Relaxed structures from a DFT study of the Si vacancy at the Si core of the Lomer edge dislocation in SiC (F-43m)

They can include metastable forms and reference structures, such as a clean host or a free molecule. Learned potentials proposed many of the starting structures, and made any amorphous part.

The defect in the perfect supercell (C288Si287, charge -2, net moment 2 μB), relaxed in r2SCAN:
575
Lattice="16.0065 -15.0911 0 16.0065 15.0911 0 0 0 12.3218" pbc="T T T"
C 16.007 -13.204 -0.001
Si 17.784 -12.577 -0.001
C 12.449 -10.687 -0.001
C 17.783 -10.691 0
Si 14.227 -10.061 -0.001
C 8.891 -8.174 -0.001
C 14.226 -8.174 -0.001
C 19.559 -8.178 0
Si 10.67 -7.547 -0.001
Si 16.007 -7.546 -0.001
C 10.67 -5.66 -0.001
C 16.004 -5.66 -0.001
C 21.329 -5.659 0.012
Si 7.113 -5.031 -0.001
Si 12.45 -5.032 -0.001
Si 17.788 -5.034 -0.001
C 7.114 -3.145 -0.001
C 12.45 -3.146 -0.001
C 17.786 -3.146 -0.001
Si 3.555 -2.516 -0.001
Si 8.892 -2.516 -0.001
Si 14.23 -2.517 -0.001
C 3.557 -0.631 -0.001
C 8.893 -0.631 -0.001
C 14.229 -0.631 -0.001
C 19.565 -0.631 -0.001
C 24.893 -0.617 0.012
C 30.24 -0.625 -0.001
Si 5.334 -0.001 -0.001
Si 10.671 0 -0.001
Si 16.009 -0.002 -0.001
C 5.334 1.882 -0.001
C 10.671 1.883 -0.001
C 16.006 1.885 -0.001
C 21.342 1.885 -0.001
C 26.678 1.89 0
Si 7.113 2.515 -0.001
Si 12.449 2.515 -0.001
Si 17.786 2.513 -0.001
Si 23.123 2.512 -0.001
C 7.111 4.393 -0.001
C 12.449 4.396 -0.001
C 17.784 4.4 -0.001
C 23.119 4.403 -0.001
Si 14.223 5.033 -0.001
Si 19.563 5.028 -0.001
Si 24.898 5.028 -0.001
C 19.563 6.916 -0.001
Si 21.34 7.544 -0.001
C 16.009 9.432 -0.001
C 21.342 9.431 -0.001
Si 17.782 10.06 -0.001
C 17.786 11.946 -0.001
Si 16.004 15.09 -0.001
C 10.761 9.368 0.149
Si 15.115 -12.578 1.539
C 15.116 -10.69 1.54
C 20.452 -10.692 1.539
Si 11.559 -10.062 1.539
Si 16.895 -10.062 1.539
C 11.559 -8.174 1.54
C 16.893 -8.176 1.54
C 22.23 -8.176 1.538
Si 8.002 -7.547 1.539
Si 13.338 -7.547 1.539
Si 18.675 -7.545 1.538
C 8.003 -5.66 1.539
C 13.337 -5.66 1.54
C 18.666 -5.66 1.544
C 24.006 -5.661 1.539
Si 9.781 -5.031 1.539
Si 15.118 -5.032 1.539
Si 20.454 -5.035 1.535
Si 25.777 -5.024 1.522
C 4.447 -3.145 1.539
C 9.782 -3.145 1.539
C 15.117 -3.146 1.539
C 20.454 -3.145 1.54
C 25.787 -3.141 1.54
Si 6.224 -2.516 1.54
Si 11.561 -2.516 1.539
Si 16.9 -2.518 1.539
Si 22.246 -2.527 1.525
Si 27.561 -2.523 1.531
C 0.891 -0.629 1.54
C 6.225 -0.631 1.54
C 11.561 -0.631 1.54
C 16.896 -0.631 1.539
C 22.231 -0.631 1.54
C 27.566 -0.629 1.538
Si 2.666 0 1.54
Si 8.003 0 1.54
Si 13.34 -0.001 1.539
Si 18.679 -0.004 1.538
Si 24.013 -0.002 1.535
Si 29.34 -0.005 1.536
C 2.668 1.885 1.54
C 8.003 1.882 1.54
C 13.339 1.883 1.539
C 18.674 1.885 1.539
C 24.006 1.893 1.544
C 29.345 1.886 1.539
Si 4.446 2.516 1.539
Si 9.781 2.516 1.54
Si 15.117 2.515 1.539
Si 20.455 2.511 1.539
Si 25.787 2.512 1.538
C 9.78 4.395 1.54
C 15.116 4.4 1.539
C 20.452 4.401 1.539
C 25.787 4.403 1.54
Si 6.226 5.034 1.537
Si 11.559 5.028 1.541
Si 16.893 5.03 1.539
Si 22.231 5.029 1.539
C 11.56 6.902 1.542
C 16.895 6.916 1.539
C 22.23 6.917 1.539
Si 18.671 7.545 1.539
Si 8.007 7.552 1.531
Si 13.33 7.55 1.538
C 13.352 9.435 1.542
C 18.675 9.431 1.539
Si 15.117 10.061 1.541
Si 20.451 10.06 1.539
C 15.121 11.948 1.539
Si 16.893 12.575 1.539
C 16.006 -13.206 3.08
Si 17.784 -12.576 3.079
C 12.448 -10.69 3.08
C 17.784 -10.691 3.08
Si 14.226 -10.063 3.079
Si 19.564 -10.06 3.079
C 8.891 -8.174 3.08
C 14.226 -8.175 3.08
C 19.562 -8.176 3.079
Si 10.669 -7.547 3.08
Si 16.006 -7.547 3.08
Si 21.346 -7.544 3.076
C 10.67 -5.66 3.08
C 16.002 -5.66 3.081
C 21.338 -5.66 3.081
Si 7.113 -5.031 3.079
Si 12.449 -5.032 3.079
Si 17.785 -5.032 3.08
Si 23.124 -5.034 3.071
C 7.114 -3.145 3.08
C 12.449 -3.146 3.08
C 17.785 -3.145 3.08
C 23.12 -3.145 3.079
C 28.456 -3.144 3.079
Si 3.556 -2.516 3.08
Si 8.893 -2.516 3.08
Si 14.23 -2.517 3.079
Si 19.57 -2.52 3.077
Si 24.902 -2.519 3.071
C 3.558 -0.63 3.08
C 8.893 -0.631 3.08
C 14.229 -0.632 3.079
C 19.563 -0.63 3.08
C 24.897 -0.627 3.081
C 30.234 -0.629 3.079
Si 5.335 0.001 3.08
Si 10.672 0 3.08
Si 16.009 -0.002 3.079
Si 21.347 -0.006 3.077
Si 26.675 -0.006 3.076
C 5.336 1.885 3.08
C 10.671 1.882 3.08
C 16.006 1.885 3.079
C 21.341 1.885 3.08
C 26.676 1.886 3.079
Si 7.114 2.517 3.079
Si 12.45 2.513 3.081
Si 17.786 2.513 3.079
Si 23.12 2.514 3.08
Si 28.453 2.511 3.079
C 7.114 4.4 3.08
C 12.451 4.394 3.082
C 17.784 4.4 3.079
C 23.118 4.404 3.081
Si 8.893 5.034 3.078
Si 14.225 5.031 3.08
Si 19.562 5.028 3.079
Si 24.897 5.028 3.08
C 8.891 6.915 3.079
C 14.228 6.915 3.079
C 19.563 6.916 3.079
Si 16.003 7.546 3.08
Si 21.34 7.545 3.079
Si 10.67 7.55 3.075
C 10.667 9.433 3.087
C 16.012 9.431 3.082
C 21.343 9.432 3.079
Si 12.443 10.059 3.075
Si 17.784 10.06 3.081
C 17.787 11.947 3.08
Si 14.223 12.572 3.078
Si 16.003 15.089 3.079
Si 15.115 -12.579 4.62
C 15.116 -10.691 4.62
C 20.452 -10.691 4.62
Si 11.558 -10.064 4.62
Si 16.895 -10.062 4.62
C 11.558 -8.175 4.62
C 16.894 -8.175 4.62
C 22.23 -8.176 4.62
Si 8.002 -7.546 4.62
Si 13.337 -7.547 4.62
Si 18.676 -7.546 4.62
C 8.003 -5.659 4.62
C 13.336 -5.66 4.62
C 18.671 -5.66 4.62
C 24.005 -5.659 4.62
Si 9.781 -5.031 4.62
Si 15.116 -5.032 4.62
Si 20.457 -5.033 4.62
Si 25.786 -5.031 4.62
C 4.448 -3.145 4.62
C 9.782 -3.146 4.62
C 15.117 -3.146 4.62
C 20.453 -3.145 4.62
C 25.785 -3.142 4.62
Si 6.225 -2.515 4.62
Si 11.561 -2.516 4.62
Si 16.899 -2.517 4.62
Si 22.238 -2.521 4.62
Si 27.563 -2.521 4.62
C 0.889 -0.63 4.62
C 6.225 -0.63 4.62
C 11.561 -0.632 4.62
C 16.896 -0.63 4.62
C 22.231 -0.63 4.62
C 27.566 -0.629 4.62
Si 2.666 -0.001 4.62
Si 8.004 0.001 4.62
Si 13.341 -0.002 4.62
Si 18.677 -0.003 4.62
Si 24.012 -0.005 4.62
Si 29.341 -0.005 4.62
C 2.667 1.885 4.62
C 8.004 1.884 4.62
C 13.34 1.881 4.62
C 18.674 1.885 4.62
C 24.008 1.888 4.62
C 29.344 1.886 4.62
Si 4.446 2.516 4.62
Si 9.782 2.517 4.62
Si 15.117 2.514 4.62
Si 20.454 2.512 4.62
Si 25.787 2.511 4.62
C 9.782 4.399 4.62
C 15.117 4.399 4.62
C 20.451 4.401 4.62
C 25.786 4.401 4.62
Si 6.226 5.033 4.62
Si 11.56 5.032 4.62
Si 16.894 5.03 4.62
Si 22.23 5.03 4.62
C 11.56 6.914 4.62
C 16.896 6.915 4.62
C 22.229 6.918 4.62
Si 8.006 7.549 4.62
Si 13.335 7.547 4.62
Si 18.672 7.544 4.62
C 13.339 9.431 4.62
C 18.678 9.431 4.62
Si 15.114 10.059 4.62
Si 20.453 10.06 4.62
C 15.118 11.946 4.62
Si 16.893 12.574 4.62
C 16.006 -13.206 6.16
Si 17.784 -12.576 6.16
C 12.448 -10.69 6.16
C 17.784 -10.691 6.16
Si 14.226 -10.063 6.16
Si 19.564 -10.06 6.161
C 8.891 -8.174 6.16
C 14.226 -8.175 6.16
C 19.562 -8.176 6.16
Si 10.669 -7.547 6.16
Si 16.006 -7.547 6.16
Si 21.346 -7.544 6.164
C 10.67 -5.66 6.16
C 16.002 -5.66 6.159
C 21.338 -5.66 6.159
Si 7.113 -5.031 6.16
Si 12.449 -5.032 6.16
Si 17.785 -5.033 6.16
Si 23.124 -5.034 6.169
C 7.114 -3.145 6.16
C 12.449 -3.146 6.16
C 17.785 -3.145 6.16
C 23.12 -3.145 6.161
C 28.456 -3.144 6.161
Si 3.556 -2.516 6.16
Si 8.893 -2.516 6.16
Si 14.23 -2.517 6.16
Si 19.57 -2.52 6.162
Si 24.902 -2.519 6.169
C 3.558 -0.63 6.16
C 8.893 -0.631 6.16
C 14.229 -0.632 6.16
C 19.563 -0.63 6.16
C 24.897 -0.627 6.159
C 30.234 -0.629 6.16
Si 5.335 0.001 6.16
Si 10.672 0 6.16
Si 16.009 -0.002 6.161
Si 21.347 -0.006 6.162
Si 26.675 -0.006 6.163
C 5.336 1.885 6.16
C 10.671 1.882 6.16
C 16.006 1.885 6.161
C 21.341 1.885 6.16
C 26.676 1.886 6.16
Si 7.114 2.517 6.16
Si 12.45 2.513 6.159
Si 17.786 2.513 6.161
Si 23.12 2.514 6.16
Si 28.453 2.511 6.161
C 7.114 4.4 6.16
C 12.451 4.394 6.158
C 17.784 4.4 6.16
C 23.118 4.404 6.159
Si 8.893 5.034 6.162
Si 14.225 5.032 6.16
Si 19.562 5.028 6.16
Si 24.897 5.028 6.16
C 8.891 6.915 6.16
C 14.228 6.915 6.161
C 19.563 6.916 6.16
Si 16.003 7.546 6.16
Si 21.34 7.545 6.16
Si 10.67 7.55 6.164
C 10.667 9.433 6.153
C 16.012 9.431 6.158
C 21.343 9.432 6.16
Si 12.443 10.059 6.165
Si 17.784 10.06 6.159
C 17.787 11.947 6.16
Si 14.223 12.572 6.161
Si 16.003 15.089 6.16
Si 15.115 -12.578 7.701
C 15.116 -10.69 7.7
C 20.452 -10.692 7.701
Si 11.559 -10.062 7.7
Si 16.895 -10.062 7.701
C 11.559 -8.174 7.7
C 16.893 -8.176 7.7
C 22.23 -8.176 7.702
Si 8.002 -7.547 7.7
Si 13.338 -7.547 7.7
Si 18.675 -7.545 7.702
C 8.003 -5.66 7.7
C 13.337 -5.66 7.7
C 18.666 -5.661 7.696
C 24.005 -5.661 7.7
Si 9.781 -5.031 7.7
Si 15.118 -5.032 7.7
Si 20.454 -5.035 7.705
Si 25.777 -5.024 7.717
C 4.447 -3.145 7.7
C 9.782 -3.145 7.7
C 15.117 -3.146 7.7
C 20.454 -3.145 7.7
C 25.787 -3.141 7.701
Si 6.224 -2.516 7.7
Si 11.561 -2.516 7.7
Si 16.9 -2.518 7.701
Si 22.246 -2.527 7.714
Si 27.56 -2.523 7.709
C 0.891 -0.629 7.7
C 6.225 -0.631 7.7
C 11.561 -0.631 7.7
C 16.896 -0.631 7.701
C 22.231 -0.631 7.7
C 27.566 -0.629 7.702
Si 2.666 0 7.7
Si 8.003 0 7.7
Si 13.34 -0.001 7.701
Si 18.679 -0.004 7.702
Si 24.013 -0.002 7.705
Si 29.34 -0.005 7.703
C 2.668 1.885 7.7
C 8.003 1.882 7.7
C 13.339 1.883 7.7
C 18.674 1.885 7.701
C 24.006 1.893 7.696
C 29.345 1.886 7.7
Si 4.446 2.516 7.701
Si 9.781 2.516 7.7
Si 15.117 2.515 7.701
Si 20.455 2.511 7.701
Si 25.787 2.512 7.702
C 9.78 4.395 7.7
C 15.116 4.4 7.701
C 20.452 4.401 7.7
C 25.787 4.403 7.7
Si 6.226 5.034 7.703
Si 11.559 5.028 7.698
Si 16.893 5.03 7.701
Si 22.231 5.029 7.7
C 11.56 6.901 7.697
C 16.895 6.916 7.701
C 22.23 6.917 7.7
Si 18.671 7.545 7.701
Si 8.007 7.552 7.709
Si 13.329 7.55 7.702
C 13.351 9.435 7.698
C 18.675 9.431 7.7
Si 15.117 10.061 7.698
Si 20.451 10.06 7.7
C 15.121 11.948 7.7
Si 16.893 12.575 7.7
C 10.76 9.366 9.091
C 16.007 -13.204 9.24
Si 17.784 -12.577 9.241
C 12.449 -10.687 9.24
C 17.783 -10.691 9.24
Si 14.227 -10.061 9.241
Si 19.563 -10.061 9.242
C 8.891 -8.174 9.24
C 14.226 -8.174 9.24
C 19.559 -8.178 9.24
Si 10.67 -7.547 9.241
Si 16.007 -7.546 9.241
Si 21.347 -7.542 9.25
C 10.67 -5.66 9.241
C 16.004 -5.66 9.24
C 21.329 -5.659 9.228
Si 7.113 -5.031 9.241
Si 12.45 -5.032 9.241
Si 17.789 -5.034 9.241
C 23.128 -3.151 9.244
C 7.114 -3.145 9.241
C 12.45 -3.146 9.241
C 17.786 -3.146 9.241
C 28.463 -3.136 9.242
Si 3.555 -2.516 9.241
Si 8.892 -2.516 9.241
Si 14.23 -2.517 9.241
Si 19.573 -2.522 9.243
C 3.557 -0.631 9.24
C 8.893 -0.631 9.241
C 14.229 -0.631 9.241
C 19.565 -0.631 9.241
C 24.893 -0.618 9.228
C 30.239 -0.625 9.24
Si 5.334 -0.001 9.24
Si 10.671 0 9.241
Si 16.009 -0.002 9.241
Si 21.35 -0.008 9.243
Si 26.674 -0.008 9.25
C 5.334 1.882 9.24
C 10.671 1.883 9.241
C 16.006 1.885 9.241
C 21.342 1.885 9.241
C 26.678 1.89 9.24
Si 7.113 2.515 9.241
Si 12.449 2.515 9.241
Si 17.786 2.513 9.241
Si 23.123 2.512 9.241
Si 28.454 2.514 9.242
C 7.111 4.393 9.241
C 12.449 4.396 9.241
C 17.784 4.4 9.241
C 23.119 4.403 9.24
Si 8.888 5.035 9.242
Si 14.223 5.033 9.241
Si 19.563 5.028 9.241
Si 24.898 5.028 9.241
C 8.886 6.904 9.241
C 14.225 6.917 9.242
C 19.563 6.916 9.241
Si 16 7.547 9.241
Si 21.34 7.544 9.241
C 16.009 9.432 9.241
C 21.342 9.431 9.241
Si 17.782 10.06 9.241
C 17.786 11.946 9.24
Si 14.22 12.576 9.242
Si 16.004 15.09 9.24
Si 23.155 -5.051 9.285
Si 24.928 -2.543 9.286
Si 10.654 7.548 9.252
Si 12.438 10.074 9.253
Si 15.118 -12.572 10.781
C 15.119 -10.686 10.781
C 20.444 -10.704 10.781
Si 11.559 -10.062 10.781
Si 16.896 -10.059 10.781
C 11.559 -8.174 10.781
C 16.894 -8.175 10.781
C 22.217 -8.208 10.781
Si 8.002 -7.547 10.781
Si 13.338 -7.547 10.781
Si 18.677 -7.545 10.781
Si 24.004 -7.511 10.78
C 8.003 -5.66 10.781
C 13.337 -5.66 10.781
C 18.672 -5.661 10.781
C 23.895 -5.729 10.78
Si 9.781 -5.031 10.781
Si 15.119 -5.032 10.781
Si 20.466 -5.039 10.781
C 4.447 -3.145 10.781
C 9.782 -3.145 10.781
C 15.117 -3.146 10.781
C 20.456 -3.147 10.781
C 25.813 -3.014 10.782
Si 6.224 -2.516 10.781
Si 11.561 -2.516 10.781
Si 16.901 -2.518 10.781
Si 22.251 -2.531 10.781
Si 27.53 -2.523 10.781
C 0.89 -0.63 10.781
C 6.225 -0.631 10.781
C 11.56 -0.631 10.781
C 16.896 -0.631 10.781
C 22.234 -0.632 10.781
C 27.592 -0.606 10.781
Si 2.664 -0.003 10.781
Si 8.003 0 10.781
Si 13.34 -0.001 10.781
Si 18.679 -0.005 10.781
Si 24.02 -0.011 10.781
Si 29.346 0.008 10.781
C 2.665 1.881 10.781
C 8.002 1.882 10.781
C 13.339 1.883 10.781
C 18.674 1.885 10.781
C 24.009 1.889 10.781
C 29.353 1.898 10.781
Si 4.442 2.511 10.781
Si 9.78 2.517 10.781
Si 15.117 2.515 10.781
Si 20.456 2.511 10.781
Si 25.788 2.511 10.781
C 9.78 4.396 10.781
C 15.116 4.4 10.781
C 20.452 4.401 10.781
C 25.787 4.403 10.781
Si 6.216 5.025 10.781
Si 11.556 5.033 10.781
Si 16.893 5.03 10.781
Si 22.231 5.028 10.781
C 11.557 6.909 10.781
C 16.895 6.916 10.781
C 22.23 6.917 10.781
Si 18.671 7.544 10.781
Si 13.326 7.553 10.781
C 13.343 9.435 10.781
C 18.675 9.431 10.781
Si 15.111 10.062 10.781
Si 20.451 10.06 10.781
C 15.12 11.948 10.781
Si 16.891 12.574 10.781
Si 19.563 -10.061 12.319
Si 21.347 -7.542 12.312
Si 23.155 -5.051 12.276
C 23.128 -3.151 12.318
C 28.463 -3.136 12.32
Si 19.573 -2.522 12.319
Si 24.928 -2.542 12.276
Si 21.35 -0.008 12.319
Si 26.674 -0.008 12.312
Si 28.454 2.514 12.319
Si 8.888 5.035 12.32
C 8.886 6.905 12.32
C 14.225 6.917 12.32
Si 10.654 7.549 12.309
Si 16 7.547 12.321
Si 12.439 10.074 12.31
Si 14.22 12.576 12.32
